Relaxed structures: I-4 Cu2ZnSnSe4(100) on Fd-3m C(100)

1 cell of Cu2ZnSnSe4(100) on 10 of C(100), with [010] along [01-3]; the film is strained by −0.7% and −0.9% in the plane and +1.1% along its normal. The learned potential PET-MAD placed the film on the substrate, for up to three pairs of terminations. DFT then relaxed up to 6 Å on each side of the interface, with the rest of the substrate held and the rest of the film rigid, and the same atoms of each slab alone.

The interface (160 C, 16 Cu, 20 H, 32 Se, 8 Sn and 8 Zn atoms), relaxed in r2SCAN+rVV10:
244
Lattice="2.5165 5.0329 0 -10.0658 5.0329 0 0 0 51.2" pbc="T T F"
H -0.246 1.26 6.633
H -5.279 3.776 6.633
H -2.762 3.776 6.633
H -0.246 3.776 6.633
H -7.795 6.293 6.633
H -5.279 6.293 6.633
H -2.762 6.293 6.633
H -0.246 6.293 6.633
H -7.795 8.809 6.633
H -5.279 8.809 6.633
H -1.362 1.256 7.398
H -6.395 3.772 7.398
H -3.878 3.772 7.398
H -1.362 3.772 7.398
H 1.155 3.772 7.398
H -8.911 6.288 7.398
H -6.395 6.288 7.398
H -3.878 6.288 7.398
H -1.362 6.288 7.398
H -6.395 8.805 7.398
C -2.368 1.259 7.65
C 0.149 1.259 7.65
C -7.401 3.776 7.65
C -4.884 3.776 7.65
C -2.368 3.775 7.65
C 0.148 3.775 7.65
C -7.401 6.292 7.65
C -4.884 6.292 7.65
C -2.368 6.292 7.65
C -7.401 8.808 7.65
C -2.522 2.517 8.485
C -0.005 2.517 8.485
C -7.555 5.034 8.485
C -5.038 5.034 8.485
C -2.522 5.034 8.485
C -0.005 5.034 8.485
C 2.511 5.034 8.485
C -7.555 7.55 8.485
C -5.038 7.55 8.485
C -2.522 7.55 8.485
C -3.776 2.517 9.384
C -1.26 2.517 9.384
C 1.257 2.517 9.384
C -8.809 5.033 9.384
C -6.293 5.033 9.384
C -3.776 5.033 9.384
C -1.26 5.033 9.384
C 1.257 5.033 9.384
C -6.293 7.55 9.384
C -3.776 7.55 9.384
C -1.258 1.258 10.267
C -6.291 3.775 10.267
C -3.774 3.775 10.267
C -1.258 3.775 10.267
C 1.259 3.774 10.267
C -8.807 6.291 10.267
C -6.291 6.291 10.267
C -3.774 6.291 10.267
C -1.258 6.291 10.267
C -6.291 8.807 10.267
C -2.517 1.258 11.155
C 0 1.258 11.155
C -7.549 3.774 11.155
C -5.033 3.774 11.155
C -2.517 3.774 11.155
C 0 3.774 11.155
C -7.55 6.291 11.155
C -5.033 6.291 11.155
C -2.517 6.291 11.155
C -7.55 8.807 11.155
C 0 0 12.041
C -5.033 2.517 12.041
C -2.517 2.517 12.041
C 0 2.517 12.041
C -7.549 5.033 12.041
C -5.033 5.033 12.041
C -2.517 5.033 12.041
C 0 5.033 12.041
C -7.549 7.549 12.041
C -5.033 7.549 12.041
C -3.775 2.517 12.931
C -1.258 2.517 12.931
C 1.258 2.517 12.931
C -8.808 5.033 12.931
C -6.291 5.033 12.931
C -3.775 5.033 12.931
C -1.258 5.033 12.931
C 1.258 5.033 12.931
C -6.291 7.549 12.931
C -3.775 7.549 12.931
C -1.258 1.258 13.82
C -6.291 3.775 13.82
C -3.775 3.775 13.82
C -1.258 3.775 13.82
C 1.258 3.775 13.82
C -8.808 6.291 13.82
C -6.291 6.291 13.82
C -3.775 6.291 13.82
C -1.258 6.291 13.82
C -6.291 8.808 13.82
C -2.516 1.258 14.71
C 0 1.258 14.71
C -7.549 3.775 14.71
C -5.033 3.775 14.71
C -2.517 3.775 14.71
C 0 3.775 14.71
C -7.549 6.291 14.71
C -5.033 6.291 14.71
C -2.517 6.291 14.71
C -7.549 8.808 14.71
C 0 0 15.6
C -5.033 2.517 15.6
C -2.517 2.517 15.6
C 0 2.517 15.6
C -7.549 5.033 15.6
C -5.033 5.033 15.6
C -2.517 5.033 15.6
C 0 5.033 15.6
C -7.549 7.549 15.6
C -5.033 7.549 15.6
C -3.775 2.517 16.489
C -1.258 2.517 16.489
C 1.258 2.517 16.489
C -8.808 5.033 16.489
C -6.291 5.033 16.489
C -3.775 5.033 16.489
C -1.258 5.033 16.489
C 1.258 5.033 16.489
C -6.291 7.549 16.489
C -3.775 7.549 16.489
C -1.264 1.267 17.381
C -6.294 3.781 17.386
C -3.77 3.772 17.378
C -1.262 3.776 17.389
C 1.256 3.779 17.368
C -8.8 6.286 17.364
C -6.291 6.292 17.381
C -3.776 6.295 17.372
C -1.254 6.281 17.386
C -6.284 8.8 17.385
C 0.006 1.276 18.224
C -5.03 3.792 18.247
C -2.519 6.262 18.249
C -7.548 8.792 18.235
C -2.52 3.744 18.3
C -0.002 3.811 18.274
C -7.546 6.261 18.278
C -5.034 6.335 18.273
C -0.006 6.292 18.32
C -5.029 8.803 18.322
C 0.001 0.004 19.053
C 0.02 2.57 19.104
C -5.026 5.125 19.128
C -7.554 7.492 19.124
C -2.514 7.525 19.065
C -7.564 5.005 19.229
C -2.532 4.966 19.169
C 0.009 5.066 19.238
C -2.52 2.49 19.253
C -5.027 7.574 19.252
C -8.912 5.013 20.034
C 1.355 5.061 20.032
C -8.803 7.55 19.978
C -3.871 2.489 20.099
C -1.167 2.529 20.088
C -3.787 5.04 20.064
C -6.237 5.065 20.117
C -6.359 7.547 20.14
C -3.686 7.552 20.07
C -1.327 5.02 20.152
C -4.33 3.781 20.732
C -5.717 3.788 20.758
C 1.636 3.771 20.783
C -9.18 6.296 20.793
C -0.764 1.277 20.875
C -3.388 6.286 20.881
C -1.766 6.284 20.939
C -6.797 8.813 20.926
C -1.185 3.755 20.969
C -6.302 6.29 20.996
Se 0.322 3.879 22.265
Se -7.847 6.217 22.283
Cu -4.712 6.453 22.381
Sn -1.758 1.957 22.767
Cu -1.862 6.344 22.909
Zn -6.426 9.013 22.903
Se -5.011 3.299 24.243
Se -6.129 7.057 24.391
Se -0.147 0.541 24.46
Se -1.532 4.51 24.51
Cu 0.409 5.017 25.781
Zn -3.273 3.796 25.914
Cu -8.444 6.319 25.866
Sn -4.248 7.68 25.932
Se 1.278 3.242 27.204
Se -2.665 1.836 27.268
Se -7.615 4.595 27.368
Se -3.799 5.667 27.412
Sn -0.681 2.595 28.748
Cu -5.716 5.112 28.749
Cu -1.949 6.372 28.757
Zn -6.967 8.883 28.758
Se -5.003 3.252 30.094
Se -6.447 6.931 30.14
Se -1.324 4.595 30.239
Se -0.024 0.634 30.282
Zn -3.193 3.85 31.628
Cu 0.575 5.112 31.619
Cu -8.24 6.372 31.628
Sn -4.456 7.628 31.618
Se -2.672 1.898 33.01
Se 1.288 3.252 32.965
Se -7.615 4.595 33.109
Se -3.799 5.667 33.153
Sn -0.681 2.595 34.488
Cu -5.716 5.112 34.489
Cu -1.949 6.372 34.498
Zn -6.967 8.883 34.498
Se -5.003 3.252 35.835
Se -6.447 6.931 35.88
Se -0.024 0.634 36.023
Se -1.324 4.595 35.979
Zn -3.193 3.85 37.368
Cu 0.575 5.112 37.359
Cu -8.24 6.372 37.368
Sn -4.456 7.628 37.359
Se 1.288 3.252 38.705
Se -2.672 1.898 38.75
Se -7.615 4.595 38.85
Se -3.799 5.667 38.893
Sn -0.68 2.578 40.203
Cu -5.721 5.154 40.201
Cu -1.943 6.346 40.291
Zn -6.953 8.791 40.262
Se -5.041 3.304 41.51
Se -1.346 4.501 41.718
Se -6.13 7.009 41.687
Se -0.196 0.566 41.809
Cu -8.111 6.126 42.292
Cu 0.211 5.825 42.901
Zn -3.298 3.887 43.096
Sn -4.391 8.289 43.356
Se -3.14 6.06 44.479
Se -3.379 1.878 44.625

The strained slab of I-4 Cu2ZnSnSe4(100) alone (16 Cu, 32 Se, 8 Sn and 8 Zn atoms), relaxed in r2SCAN+rVV10:
64
Lattice="2.5165 5.0329 0 -10.0658 5.0329 0 0 0 38.4" pbc="T T F"
Se -8.057 5.299 7.691
Se 1.258 2.604 7.795
Sn -1.209 2.277 9.079
Zn -7.128 9.029 9.166
Cu -6.477 5.087 9.337
Cu -1.266 6.662 9.75
Se -5.001 3.51 10.349
Se -6.359 7.118 10.514
Se -1.172 4.52 10.566
Se -0.055 0.694 10.796
Zn -3.11 4.053 11.933
Cu -8.172 6.494 11.951
Sn -4.377 7.753 11.998
Cu 0.547 5.215 12.089
Se -2.663 2.073 13.368
Se 1.331 3.335 13.352
Se -7.571 4.711 13.474
Se -3.754 5.783 13.518
Sn -0.636 2.711 14.854
Cu -5.671 5.228 14.855
Cu -1.904 6.488 14.863
Zn -6.923 8.998 14.863
Se -4.958 3.368 16.2
Se -6.402 7.046 16.245
Se -1.28 4.711 16.345
Se 0.02 0.75 16.388
Zn -3.148 3.965 17.734
Cu 0.62 5.228 17.725
Cu -8.195 6.488 17.733
Sn -4.411 7.743 17.724
Se -2.627 2.013 19.116
Se 1.333 3.368 19.07
Se -7.571 4.711 19.215
Se -3.754 5.783 19.259
Sn -0.636 2.711 20.594
Cu -5.671 5.228 20.595
Cu -1.904 6.488 20.604
Zn -6.923 8.998 20.604
Se -4.958 3.368 21.941
Se -6.402 7.046 21.986
Se 0.02 0.75 22.129
Se -1.28 4.711 22.085
Zn -3.148 3.965 23.474
Cu 0.62 5.228 23.465
Cu -8.195 6.488 23.474
Sn -4.411 7.743 23.465
Se 1.333 3.368 24.811
Se -2.627 2.013 24.856
Se -7.571 4.711 24.955
Se -3.754 5.783 24.999
Sn -0.636 2.694 26.309
Cu -5.676 5.27 26.307
Cu -1.899 6.462 26.397
Zn -6.909 8.907 26.368
Se -4.996 3.419 27.616
Se -1.301 4.617 27.824
Se -6.086 7.125 27.793
Se -0.151 0.681 27.915
Cu -8.067 6.242 28.398
Cu 0.256 5.941 29.007
Zn -3.253 4.003 29.202
Sn -4.346 8.405 29.462
Se -3.095 6.175 30.585
Se -3.335 1.994 30.731

The strained slab of I-4 Cu2ZnSnSe4(100) alone (16 Cu, 32 Se, 8 Sn and 8 Zn atoms), relaxed in r2SCAN+rVV10:
64
Lattice="2.5165 5.0329 0 -10.0658 5.0329 0 0 0 38.4" pbc="T T F"
Se -2.864 7.34 7.434
Se -7.093 6.035 7.514
Sn -6.219 4.113 8.885
Cu -3.032 5.978 9.227
Zn -7.048 7.464 9.303
Cu -1.28 1.676 10.126
Se -0.884 6.076 10.427
Se 0.814 2.349 10.497
Se -4.442 4.867 10.661
Se -5.605 8.68 10.673
Zn -3.779 2.942 11.998
Sn -0.007 4.248 12.044
Cu -8.85 5.541 11.997
Cu -5.051 6.764 12.002
Se -6.955 6.175 13.361
Se -3.14 7.227 13.407
Se -1.961 3.552 13.548
Se 1.988 4.889 13.505
Cu -1.255 1.686 14.885
Sn -6.29 4.203 14.884
Cu -2.507 5.455 14.893
Zn -7.554 7.979 14.894
Se -0.655 6.173 16.23
Se 0.638 2.192 16.276
Se -4.304 4.889 16.375
Se -5.736 8.585 16.419
Zn -3.779 2.946 17.764
Sn 0.001 4.203 17.754
Cu -8.799 5.455 17.764
Cu -5.03 6.718 17.755
Se -6.946 6.173 19.101
Se -3.137 7.225 19.146
Se 1.988 4.889 19.245
Se -1.961 3.552 19.289
Cu -1.255 1.686 20.625
Sn -6.29 4.203 20.625
Cu -2.507 5.455 20.634
Zn -7.554 7.979 20.634
Se 0.638 2.192 22.016
Se -0.655 6.173 21.971
Se -4.304 4.889 22.115
Se -5.736 8.585 22.159
Zn -3.779 2.946 23.505
Sn 0.001 4.203 23.495
Cu -8.799 5.455 23.504
Cu -5.03 6.718 23.496
Se -6.946 6.173 24.841
Se -3.137 7.225 24.887
Se -1.961 3.552 25.029
Se 1.988 4.889 24.986
Sn -6.318 4.188 26.347
Cu -1.291 1.676 26.384
Cu -2.592 5.446 26.401
Zn -7.559 7.976 26.397
Se 0.588 2.302 27.748
Se -0.649 6.022 27.723
Se -4.31 4.659 27.892
Se -5.8 8.807 27.947
Cu -5.053 6.728 28.257
Zn -3.066 2.859 29.12
Cu -9.505 5.531 29.187
Sn 0.111 4.199 29.5
Se -1.947 3.766 30.895
Se 2.037 4.622 30.97
